Relaxed structures: Al

In pure Al, every Al atom was replaced by Ga or Sn. Each began in the structure of Al, and the atoms and the lattice relaxed within its symmetry.

Al (P63/mmc), relaxed in AM05 (SIESTA):
{"group": "P6_3/mmc", "cell": {"a": 2.819, "c": 4.657}, "sites": [["Al", "2c", "1/3", "2/3", 0.25]]}

Ga (P63/mmc), unstable to distortion according to a learned potential, relaxed in BEEF-vdW (VASP):
{"group": "P6_3/mmc", "cell": {"a": 3.028, "c": 4.971}, "sites": [["Ga", "2c", "1/3", "2/3", 0.25]]}

Ga (P63/mmc), unstable to distortion according to a learned potential, relaxed in AM05 (SIESTA):
{"group": "P6_3/mmc", "cell": {"a": 2.914, "c": 4.872}, "sites": [["Ga", "2c", "1/3", "2/3", 0.25]]}

Sn (P63/mmc), relaxed in BEEF-vdW (VASP):
{"group": "P6_3/mmc", "cell": {"a": 3.459, "c": 5.51}, "sites": [["Sn", "2c", "1/3", "2/3", 0.25]]}

Sn (P63/mmc), relaxed in WC (ABINIT):
{"group": "P6_3/mmc", "cell": {"a": 3.364, "c": 5.388}, "sites": [["Sn", "2c", "1/3", "2/3", 0.25]]}

Sn (P63/mmc), relaxed in AM05 (SIESTA):
{"group": "P6_3/mmc", "cell": {"a": 3.378, "c": 5.444}, "sites": [["Sn", "2c", "1/3", "2/3", 0.25]]}
